Relaxed surfaces of GaTiTaO6 (P42nm)

Miller indices refer to the conventional cell with roughly a = 4.6 Å, c = 9.0 Å. A slab's termination, or an adsorbate's site, needn't be the most stable one. Unless it was free, the lattice is the bulk crystal's, which may come from another functional.

A (110) slab (8 Ga, 48 O, 8 Ta and 8 Ti atoms), relaxed in r2SCAN:
72
Lattice="6.5398 0 0 0 8.9909 0 0 0 27.3127" pbc="T T F"
O 0 8.958 7.273
O 0 2.989 7.405
O 0 6.01 7.383
Ta 0 1.443 8.417
Ti 0 7.442 8.363
Ga 0 4.497 8.499
O 2.045 1.495 8.583
O 4.495 1.495 8.583
O 2.042 4.485 8.591
O 4.498 4.485 8.591
O 2.036 7.472 8.563
O 4.504 7.472 8.563
Ti 3.27 2.96 8.93
Ta 3.27 5.986 8.939
Ga 3.27 8.988 8.938
O 0 0.02 9.868
O 0 5.972 9.937
O 0 2.986 9.985
O 3.27 2.985 10.714
O 3.27 5.977 10.77
O 3.27 8.981 10.81
Ga 0 0.01 11.733
Ti 0 2.982 11.783
Ta 0 5.99 11.824
O 1.288 1.507 11.991
O 5.252 1.507 11.991
O 1.287 4.494 11.981
O 5.252 4.494 11.981
O 1.308 7.483 11.978
O 5.232 7.483 11.978
Ta 3.27 1.478 12.176
Ga 3.27 4.501 12.172
Ti 3.27 7.502 12.205
O 3.27 2.995 13.332
O 3.27 6.023 13.337
O 3.27 8.971 13.381
O 0 8.971 13.932
O 0 2.995 13.98
O 0 6.023 13.976
Ta 0 1.478 15.137
Ga 0 4.501 15.14
Ti 0 7.502 15.108
O 1.982 1.507 15.322
O 4.558 1.507 15.322
O 1.982 4.494 15.331
O 4.557 4.494 15.331
O 1.962 7.483 15.335
O 4.578 7.483 15.335
Ti 3.27 2.982 15.53
Ta 3.27 5.99 15.488
Ga 3.27 0.01 15.58
O 0 5.977 16.543
O 0 8.981 16.503
O 0 2.985 16.599
O 3.27 2.986 17.328
O 3.27 0.02 17.445
O 3.27 5.972 17.376
Ti 0 2.96 18.382
Ta 0 5.986 18.374
Ga 0 8.988 18.374
O 1.225 1.495 18.73
O 5.315 1.495 18.73
O 1.228 4.485 18.722
O 5.312 4.485 18.722
O 1.234 7.472 18.75
O 5.306 7.472 18.75
Ga 3.27 4.497 18.814
Ta 3.27 1.443 18.896
Ti 3.27 7.442 18.95
O 3.27 2.989 19.907
O 3.27 6.01 19.93
O 3.27 8.958 20.04

A (100) slab (6 Ga, 36 O, 6 Ta and 6 Ti atoms), relaxed in r2SCAN:
54
Lattice="4.6243 0 0 0 8.9909 0 0 0 28.3015" pbc="T T F"
O 0.686 1.54 7.415
O 0.704 4.486 7.375
O 0.539 7.492 7.396
Ti 0.191 2.954 8.328
Ga 0.119 0.024 8.393
Ta 0.144 5.968 8.416
O 3.573 4.525 9.145
O 3.609 1.457 9.17
O 3.556 7.445 9.245
O 1.374 2.981 9.756
O 1.374 5.994 9.801
O 1.377 8.972 9.836
Ta 2.386 1.499 10.664
Ga 2.407 4.496 10.658
Ti 2.42 7.515 10.687
O 3.284 2.984 11.554
O 3.249 5.999 11.578
O 3.271 8.984 11.571
O 0.945 1.509 12.1
O 0.96 4.476 12.076
O 0.947 7.479 12.098
Ti 0.083 2.967 13.013
Ta 0.072 5.974 12.971
Ga 0.072 8.988 13.014
O 3.747 1.496 13.884
O 3.756 4.473 13.877
O 3.731 7.477 13.91
O 1.419 2.981 14.391
O 1.435 5.991 14.417
O 1.443 8.969 14.425
Ta 2.384 1.479 15.33
Ga 2.385 4.493 15.287
Ti 2.395 7.463 15.289
O 3.259 2.983 16.204
O 3.257 6.005 16.201
O 3.273 8.971 16.225
O 0.936 1.504 16.724
O 0.959 4.489 16.731
O 0.972 7.479 16.747
Ga 0.095 0.001 17.644
Ti 0.108 3.02 17.614
Ta 0.073 5.995 17.638
O 3.686 1.499 18.501
O 3.689 4.477 18.465
O 3.686 7.477 18.545
O 1.244 2.95 19.056
O 1.297 5.953 19.131
O 1.26 0.03 19.156
Ta 2.456 1.472 19.886
Ga 2.431 4.519 19.908
Ti 2.503 7.449 19.973
O 2.851 2.997 20.906
O 2.998 6.036 20.887
O 3.016 8.982 20.926
